Relaxed structures from a DFT study of SiH2Cl adsorbed on Co/Si-terminated CoSi(100) precovered with 20.5 Co per nm²

They can include metastable forms and reference structures, such as a clean host or a free molecule. Learned potentials proposed many of the starting structures, and made any amorphous part.

A slab (ClCo72H2Si49, net moment 39.4 μB), relaxed in rev-vdW-DF2 with the first 48 atoms held:
124
Lattice="12.4992 0 0 -3.1248 9.3744 0 0 0 25" pbc="T T F"
Co 0 2.219 6
Co 6.25 2.219 6
Co 3.125 5.344 6
Co 9.374 5.344 6
Co 0 8.469 6
Co 6.25 8.469 6
Si 0.983 0 6.055
Si 7.232 0 6.055
Si 4.107 3.125 6.055
Si 10.357 3.125 6.055
Si 0.983 6.25 6.055
Si 7.232 6.25 6.055
Si 4.687 0.58 6.874
Si 10.937 0.58 6.874
Co 2.468 1.562 6.929
Co 8.718 1.562 6.929
Si 1.562 3.704 6.874
Si 7.812 3.704 6.874
Co -0.657 4.687 6.929
Co 5.593 4.687 6.929
Si -1.562 6.829 6.874
Si 4.687 6.829 6.874
Co 2.468 7.812 6.929
Co 8.718 7.812 6.929
Co 4.687 2.468 8.21
Co 10.937 2.468 8.21
Co 1.562 5.593 8.21
Co 7.812 5.593 8.21
Co -1.562 8.718 8.21
Co 4.687 8.718 8.21
Si 0.58 1.562 8.264
Si 6.829 1.562 8.264
Si 3.704 4.687 8.264
Si 9.954 4.687 8.264
Si 0.58 7.812 8.264
Si 6.829 7.812 8.264
Co 5.344 0 9.139
Co 11.594 0 9.139
Si 3.125 0.983 9.084
Si 9.374 0.983 9.084
Co 2.219 3.125 9.139
Co 8.469 3.125 9.139
Si 0 4.107 9.084
Si 6.25 4.107 9.084
Co -0.906 6.25 9.139
Co 5.344 6.25 9.139
Si 3.125 7.232 9.084
Si 9.374 7.232 9.084
Co 0.002 2.216 10.426
Co 6.252 2.213 10.426
Co 3.131 5.336 10.419
Co 9.376 5.341 10.424
Co 0 8.466 10.419
Co 6.255 8.466 10.427
Si 0.989 0.006 10.477
Si 4.114 3.119 10.474
Si 10.362 3.126 10.476
Si 0.992 6.241 10.461
Si 7.239 6.252 10.476
Si 4.115 9.373 10.476
Si 4.675 0.572 11.302
Si 10.926 0.576 11.302
Co 8.724 1.557 11.349
Si 1.55 3.689 11.301
Si 7.801 3.699 11.296
Co -0.654 4.684 11.348
Co 5.605 4.679 11.343
Si -1.579 6.824 11.294
Si 4.679 6.821 11.296
Co 2.49 7.801 11.335
Co 2.485 1.557 11.358
Co 8.729 7.813 11.351
Co 4.712 2.47 12.614
Co 10.953 2.467 12.611
Co 1.582 5.581 12.589
Co 7.836 5.591 12.61
Si 0.608 7.748 12.643
Co -1.54 8.716 12.612
Co 4.709 8.711 12.614
Si 0.611 1.518 12.716
Si 6.849 1.508 12.717
Si 3.726 4.633 12.691
Si 9.975 4.644 12.725
Si 6.858 7.764 12.711
Co 11.547 0.016 13.523
Co 2.159 3.137 13.52
Co 8.404 3.123 13.498
Co -0.963 6.262 13.496
Co 5.289 6.252 13.5
Co 2.168 9.368 13.492
Si 9.402 1.022 13.564
Si 3.17 1.053 13.621
Si 6.281 4.147 13.559
Si 0.024 4.154 13.568
Si 3.145 7.27 13.576
Si 9.41 7.291 13.572
Co 0.091 8.436 14.711
Co 0.057 2.243 14.803
Co 6.302 2.231 14.825
Co 3.205 5.326 14.791
Co 9.448 5.401 14.835
Co 6.316 8.476 14.812
Co 4.063 3.035 14.999
Co 10.284 3.084 14.996
Co 0.946 6.165 14.955
Co 7.18 6.189 14.995
Co -2.171 9.317 15.024
Co 4.034 9.308 14.997
Co 8.588 1.612 15.623
Co 5.481 4.735 15.621
Co -0.806 4.768 15.63
Co 8.589 7.885 15.633
Co 10.912 0.808 15.698
Co 2.261 1.76 15.72
Co 7.835 3.908 15.692
Co 1.506 3.983 15.738
Co 4.688 7.013 15.698
Co -1.519 7.068 15.736
Co 2.37 7.807 15.662
Co 4.714 0.717 15.758
Si -0.321 9.234 16.805
H 2.129 1.419 17.25
H 4.456 0.252 17.252
Cl -0.703 8.382 18.672

A slab (ClCo72H2Si49, net moment 40 μB), relaxed in rev-vdW-DF2 with the first 48 atoms held:
124
Lattice="12.4992 0 0 -3.1248 9.3744 0 0 0 25" pbc="T T F"
Co 0 2.219 6
Co 6.25 2.219 6
Co 3.125 5.344 6
Co 9.374 5.344 6
Co 0 8.469 6
Co 6.25 8.469 6
Si 0.983 0 6.055
Si 7.232 0 6.055
Si 4.107 3.125 6.055
Si 10.357 3.125 6.055
Si 0.983 6.25 6.055
Si 7.232 6.25 6.055
Si 4.687 0.58 6.874
Si 10.937 0.58 6.874
Co 2.468 1.562 6.929
Co 8.718 1.562 6.929
Si 1.562 3.704 6.874
Si 7.812 3.704 6.874
Co -0.657 4.687 6.929
Co 5.593 4.687 6.929
Si -1.562 6.829 6.874
Si 4.687 6.829 6.874
Co 2.468 7.812 6.929
Co 8.718 7.812 6.929
Co 4.687 2.468 8.21
Co 10.937 2.468 8.21
Co 1.562 5.593 8.21
Co 7.812 5.593 8.21
Co -1.562 8.718 8.21
Co 4.687 8.718 8.21
Si 0.58 1.562 8.264
Si 6.829 1.562 8.264
Si 3.704 4.687 8.264
Si 9.954 4.687 8.264
Si 0.58 7.812 8.264
Si 6.829 7.812 8.264
Co 5.344 0 9.139
Co 11.594 0 9.139
Si 3.125 0.983 9.084
Si 9.374 0.983 9.084
Co 2.219 3.125 9.139
Co 8.469 3.125 9.139
Si 0 4.107 9.084
Si 6.25 4.107 9.084
Co -0.906 6.25 9.139
Co 5.344 6.25 9.139
Si 3.125 7.232 9.084
Si 9.374 7.232 9.084
Co 0.004 2.216 10.425
Co 6.254 2.21 10.421
Co 3.13 5.34 10.418
Co 9.375 5.339 10.424
Co 0.003 8.467 10.426
Co 6.252 8.463 10.424
Si 0.988 0.003 10.478
Si 4.118 3.115 10.464
Si 10.364 3.124 10.474
Si 7.237 6.248 10.476
Si 0.991 6.257 10.47
Si 4.113 9.368 10.475
Si 4.675 0.566 11.305
Si 10.928 0.576 11.296
Co 8.732 1.555 11.34
Si 1.547 3.692 11.299
Si 7.801 3.696 11.297
Co -0.649 4.683 11.346
Co 5.617 4.676 11.343
Si -1.578 6.827 11.293
Si 4.675 6.82 11.306
Co 8.724 7.808 11.345
Co 2.471 1.562 11.358
Co 2.483 7.81 11.361
Co 4.707 2.456 12.602
Co 10.966 2.469 12.611
Si 3.734 4.618 12.634
Co 1.582 5.581 12.587
Co 7.821 5.583 12.616
Co -1.541 8.719 12.612
Co 4.71 8.715 12.614
Si 0.607 1.525 12.736
Si 6.853 1.508 12.687
Si 9.972 4.636 12.701
Si 0.605 7.761 12.717
Si 6.849 7.761 12.706
Co 5.291 0.007 13.525
Co 11.535 0.003 13.499
Co 8.412 3.127 13.498
Co 2.166 3.156 13.539
Co 5.297 6.244 13.52
Co -0.988 6.258 13.491
Si 3.146 1.033 13.579
Si 9.409 1.029 13.553
Si 6.26 4.139 13.61
Si 0.034 4.159 13.569
Si 3.17 7.325 13.639
Si 9.393 7.273 13.56
Co 3.195 5.346 14.667
Co 6.338 2.169 14.791
Co 0.075 2.269 14.848
Co 9.441 5.342 14.809
Co 0.072 8.493 14.818
Co 6.303 8.489 14.805
Co 0.919 6.214 14.91
Co 4.102 3.039 14.973
Co 10.299 3.068 15.004
Co 7.187 6.183 14.992
Co -2.189 9.34 14.989
Co 4.027 9.255 15.047
Co 8.604 1.587 15.617
Co -0.776 4.768 15.622
Co 8.587 7.881 15.615
Co 4.68 0.786 15.731
Co 10.954 0.784 15.695
Co 2.354 1.657 15.651
Co 7.806 3.877 15.686
Co 5.477 4.725 15.719
Co -1.591 7.057 15.68
Co 1.566 3.933 15.816
Co 4.733 7.032 15.772
Co 2.287 7.873 15.825
Si 2.569 5.799 16.746
H 2.116 7.217 17.412
H 1.805 4.604 17.483
Cl 4.592 5.658 17.841

A slab (ClCo72H2Si49, net moment 38.8 μB), relaxed in rev-vdW-DF2 with the first 48 atoms held:
124
Lattice="12.4992 0 0 -3.1248 9.3744 0 0 0 25" pbc="T T F"
Co 0 2.219 6
Co 6.25 2.219 6
Co 3.125 5.344 6
Co 9.374 5.344 6
Co 0 8.469 6
Co 6.25 8.469 6
Si 0.983 0 6.055
Si 7.232 0 6.055
Si 4.107 3.125 6.055
Si 10.357 3.125 6.055
Si 0.983 6.25 6.055
Si 7.232 6.25 6.055
Si 4.687 0.58 6.874
Si 10.937 0.58 6.874
Co 2.468 1.562 6.929
Co 8.718 1.562 6.929
Si 1.562 3.704 6.874
Si 7.812 3.704 6.874
Co -0.657 4.687 6.929
Co 5.593 4.687 6.929
Si -1.562 6.829 6.874
Si 4.687 6.829 6.874
Co 2.468 7.812 6.929
Co 8.718 7.812 6.929
Co 4.687 2.468 8.21
Co 10.937 2.468 8.21
Co 1.562 5.593 8.21
Co 7.812 5.593 8.21
Co -1.562 8.718 8.21
Co 4.687 8.718 8.21
Si 0.58 1.562 8.264
Si 6.829 1.562 8.264
Si 3.704 4.687 8.264
Si 9.954 4.687 8.264
Si 0.58 7.812 8.264
Si 6.829 7.812 8.264
Co 5.344 0 9.139
Co 11.594 0 9.139
Si 3.125 0.983 9.084
Si 9.374 0.983 9.084
Co 2.219 3.125 9.139
Co 8.469 3.125 9.139
Si 0 4.107 9.084
Si 6.25 4.107 9.084
Co -0.906 6.25 9.139
Co 5.344 6.25 9.139
Si 3.125 7.232 9.084
Si 9.374 7.232 9.084
Co 0.002 2.217 10.423
Co 6.255 2.216 10.425
Co 3.126 5.341 10.425
Co 9.379 5.34 10.423
Co 0.006 8.459 10.424
Co 6.251 8.466 10.423
Si 7.238 0.001 10.474
Si 4.114 3.123 10.47
Si 10.368 3.127 10.48
Si 0.988 6.244 10.479
Si 7.239 6.25 10.472
Si -2.135 9.37 10.468
Si 4.676 0.569 11.298
Si 10.924 0.578 11.293
Co 2.483 1.552 11.331
Co 8.73 1.562 11.346
Si 1.547 3.697 11.304
Si 7.805 3.7 11.299
Co 5.602 4.681 11.344
Si -1.571 6.816 11.3
Si 4.673 6.824 11.295
Co 2.478 7.808 11.35
Co 8.724 7.808 11.344
Co -0.637 4.676 11.365
Co 4.715 2.465 12.603
Co 10.968 2.465 12.62
Co 1.58 5.59 12.617
Co 7.827 5.591 12.607
Co -1.544 8.715 12.597
Co 4.702 8.714 12.608
Si 0.61 1.518 12.689
Si 6.858 1.515 12.703
Si 3.726 4.637 12.698
Si 9.987 4.64 12.706
Si 0.602 7.752 12.714
Si 6.847 7.765 12.706
Co 5.292 0.003 13.51
Co 11.531 0.007 13.493
Co 2.182 3.119 13.482
Co 8.428 3.142 13.517
Co -0.973 6.252 13.505
Co 5.285 6.251 13.495
Si 3.15 1.034 13.555
Si 9.4 1.03 13.559
Si 6.28 4.148 13.56
Si 3.147 7.269 13.575
Si 9.399 7.277 13.56
Si 0.061 4.187 13.687
Co 0.109 2.195 14.79
Co 6.336 2.229 14.803
Co 3.189 5.331 14.792
Co 9.413 5.355 14.792
Co 0.069 8.516 14.796
Co 6.315 8.495 14.811
Co 4.065 3.031 14.99
Co 10.359 3.056 14.999
Co 7.162 6.199 14.996
Co 0.923 6.261 14.992
Co -2.205 9.315 14.97
Co 4.064 9.317 14.994
Co 8.606 1.647 15.622
Co 5.468 4.735 15.617
Co 8.586 7.875 15.625
Co 4.724 0.776 15.718
Co 10.947 0.79 15.691
Co 2.397 1.534 15.665
Co 1.666 3.809 15.703
Co 7.806 3.919 15.712
Co -0.914 4.835 15.73
Co 4.698 7.02 15.691
Co -1.598 7.094 15.692
Co 2.369 7.881 15.658
Si 0.862 5.394 17.031
H 1.719 3.918 17.28
H -0.695 4.803 17.34
Cl 1.264 6.223 18.879

A slab (ClCo72H2Si49, net moment 39.8 μB), relaxed in rev-vdW-DF2 with the first 48 atoms held:
124
Lattice="12.4992 0 0 -3.1248 9.3744 0 0 0 25" pbc="T T F"
Co 0 2.219 6
Co 6.25 2.219 6
Co 3.125 5.344 6
Co 9.374 5.344 6
Co 0 8.469 6
Co 6.25 8.469 6
Si 0.983 0 6.055
Si 7.232 0 6.055
Si 4.107 3.125 6.055
Si 10.357 3.125 6.055
Si 0.983 6.25 6.055
Si 7.232 6.25 6.055
Si 4.687 0.58 6.874
Si 10.937 0.58 6.874
Co 2.468 1.562 6.929
Co 8.718 1.562 6.929
Si 1.562 3.704 6.874
Si 7.812 3.704 6.874
Co -0.657 4.687 6.929
Co 5.593 4.687 6.929
Si -1.562 6.829 6.874
Si 4.687 6.829 6.874
Co 2.468 7.812 6.929
Co 8.718 7.812 6.929
Co 4.687 2.468 8.21
Co 10.937 2.468 8.21
Co 1.562 5.593 8.21
Co 7.812 5.593 8.21
Co -1.562 8.718 8.21
Co 4.687 8.718 8.21
Si 0.58 1.562 8.264
Si 6.829 1.562 8.264
Si 3.704 4.687 8.264
Si 9.954 4.687 8.264
Si 0.58 7.812 8.264
Si 6.829 7.812 8.264
Co 5.344 0 9.139
Co 11.594 0 9.139
Si 3.125 0.983 9.084
Si 9.374 0.983 9.084
Co 2.219 3.125 9.139
Co 8.469 3.125 9.139
Si 0 4.107 9.084
Si 6.25 4.107 9.084
Co -0.906 6.25 9.139
Co 5.344 6.25 9.139
Si 3.125 7.232 9.084
Si 9.374 7.232 9.084
Co 0.006 2.215 10.424
Co 6.252 2.216 10.423
Co 3.127 5.339 10.427
Co 9.379 5.338 10.419
Co 0.004 8.462 10.424
Co 6.251 8.464 10.423
Si 7.238 0.001 10.476
Si 4.114 3.124 10.476
Si 10.368 3.119 10.464
Si 0.99 6.244 10.478
Si 7.239 6.252 10.472
Si -2.134 9.372 10.471
Si 4.679 0.573 11.295
Si 10.924 0.569 11.296
Co 2.483 1.556 11.343
Si 1.554 3.697 11.306
Si 7.795 3.695 11.299
Co -0.632 4.679 11.349
Si -1.573 6.82 11.302
Si 4.677 6.822 11.297
Co 2.479 7.805 11.346
Co 8.723 1.561 11.35
Co 5.598 4.682 11.352
Co 8.733 7.809 11.351
Co 4.715 2.464 12.611
Co 10.958 2.459 12.599
Si 9.981 4.615 12.643
Co 1.575 5.582 12.625
Co 7.817 5.583 12.598
Co -1.536 8.72 12.606
Co 4.708 8.715 12.611
Si 0.606 1.516 12.691
Si 6.855 1.522 12.723
Si 3.727 4.636 12.716
Si 0.603 7.759 12.7
Si 6.854 7.762 12.706
Co 5.291 -0.001 13.5
Co 11.534 0.01 13.501
Co 2.171 3.128 13.514
Co 8.409 3.143 13.523
Co -0.954 6.246 13.511
Co 5.283 6.252 13.509
Si 3.161 1.021 13.558
Si 9.394 1.025 13.563
Si 6.283 4.145 13.582
Si 0.013 4.155 13.632
Si 3.151 7.267 13.558
Si 9.407 7.325 13.601
Co 9.415 5.376 14.646
Co 0.096 2.192 14.792
Co 6.338 2.234 14.845
Co 3.176 5.351 14.821
Co 0.072 8.469 14.803
Co 6.324 8.477 14.815
Co 10.335 3.014 14.962
Co 4.07 3.065 15
Co 0.886 6.158 15.033
Co 7.178 6.205 14.982
Co -2.196 9.298 14.984
Co 4.058 9.303 14.997
Co 2.374 1.591 15.625
Co 8.608 1.608 15.641
Co 5.493 4.745 15.646
Co 2.336 7.846 15.614
Co 4.71 0.77 15.699
Co 10.943 0.769 15.697
Co 1.567 3.871 15.722
Co -1.539 7.033 15.718
Co 4.673 7.031 15.703
Co 7.835 3.912 15.814
Co -0.771 4.673 15.802
Co 8.595 7.865 15.76
Si 9.694 4.927 16.77
H -1.422 4.361 17.397
H 8.484 4.166 17.478
Cl 9.543 6.947 17.816

A slab (ClCo72H2Si49, net moment 38.8 μB), relaxed in rev-vdW-DF2 with the first 48 atoms held:
124
Lattice="12.4992 0 0 -3.1248 9.3744 0 0 0 25" pbc="T T F"
Co 0 2.219 6
Co 6.25 2.219 6
Co 3.125 5.344 6
Co 9.374 5.344 6
Co 0 8.469 6
Co 6.25 8.469 6
Si 0.983 0 6.055
Si 7.232 0 6.055
Si 4.107 3.125 6.055
Si 10.357 3.125 6.055
Si 0.983 6.25 6.055
Si 7.232 6.25 6.055
Si 4.687 0.58 6.874
Si 10.937 0.58 6.874
Co 2.468 1.562 6.929
Co 8.718 1.562 6.929
Si 1.562 3.704 6.874
Si 7.812 3.704 6.874
Co -0.657 4.687 6.929
Co 5.593 4.687 6.929
Si -1.562 6.829 6.874
Si 4.687 6.829 6.874
Co 2.468 7.812 6.929
Co 8.718 7.812 6.929
Co 4.687 2.468 8.21
Co 10.937 2.468 8.21
Co 1.562 5.593 8.21
Co 7.812 5.593 8.21
Co -1.562 8.718 8.21
Co 4.687 8.718 8.21
Si 0.58 1.562 8.264
Si 6.829 1.562 8.264
Si 3.704 4.687 8.264
Si 9.954 4.687 8.264
Si 0.58 7.812 8.264
Si 6.829 7.812 8.264
Co 5.344 0 9.139
Co 11.594 0 9.139
Si 3.125 0.983 9.084
Si 9.374 0.983 9.084
Co 2.219 3.125 9.139
Co 8.469 3.125 9.139
Si 0 4.107 9.084
Si 6.25 4.107 9.084
Co -0.906 6.25 9.139
Co 5.344 6.25 9.139
Si 3.125 7.232 9.084
Si 9.374 7.232 9.084
Co 0.004 2.221 10.422
Co 6.27 2.218 10.409
Co 3.13 5.346 10.43
Co 9.372 5.342 10.426
Co 0.005 8.461 10.424
Co 6.252 8.459 10.424
Si 0.991 0.002 10.471
Si 4.118 3.138 10.451
Si 10.364 3.127 10.471
Si 7.233 6.245 10.479
Si 0.99 6.252 10.486
Si 4.115 9.366 10.473
Si 4.675 0.553 11.289
Si 10.928 0.573 11.292
Co 2.473 1.565 11.33
Co 8.736 1.554 11.342
Si 1.555 3.708 11.306
Si 7.795 3.698 11.302
Co -0.643 4.687 11.341
Si -1.571 6.832 11.293
Si 4.674 6.813 11.316
Co 8.725 7.808 11.345
Co 5.596 4.686 11.362
Co 2.474 7.805 11.369
Co 4.753 2.446 12.516
Co 10.961 2.469 12.604
Co 1.584 5.601 12.629
Co 7.811 5.582 12.624
Co -1.532 8.73 12.607
Co 4.704 8.704 12.608
Si 0.612 1.527 12.696
Si 6.868 1.51 12.688
Si 9.977 4.641 12.685
Si 6.846 7.753 12.703
Si 3.742 4.63 12.761
Si 0.61 7.771 12.759
Co 5.289 0.027 13.531
Co 11.543 0.007 13.495
Si 3.163 1.089 13.535
Co 8.431 3.134 13.503
Co 2.152 3.165 13.508
Co -0.978 6.265 13.488
Si 9.408 7.285 13.541
Si 9.414 1.023 13.553
Si 6.262 4.144 13.633
Si 0.001 4.169 13.581
Co 5.272 6.263 13.565
Si 3.146 7.25 13.606
Co 0.077 2.216 14.788
Co 6.454 2.17 14.821
Co 4.284 2.979 14.807
Co 9.424 5.364 14.768
Co 6.329 8.477 14.794
Co 0.064 8.613 14.833
Co 3.187 5.322 14.877
Co 0.94 0.003 14.997
Co 10.323 3.083 15.001
Co 7.2 6.168 14.985
Co 0.901 6.288 15.013
Co 4.09 9.307 14.963
Co 8.685 1.566 15.642
Co 2.371 1.74 15.609
Co 2.347 7.937 15.632
Co 8.616 7.878 15.597
Co 10.981 0.774 15.707
Co 7.88 3.866 15.713
Co 1.368 4.005 15.694
Co -0.877 4.836 15.65
Co -1.58 7.106 15.653
Co 4.715 0.826 15.768
Co 5.481 4.762 15.776
Co 4.649 7.115 15.821
H 0.648 5.339 16.448
Si 3.356 3.706 16.691
Cl 5.524 6.141 17.619
H 3.542 3.753 18.178
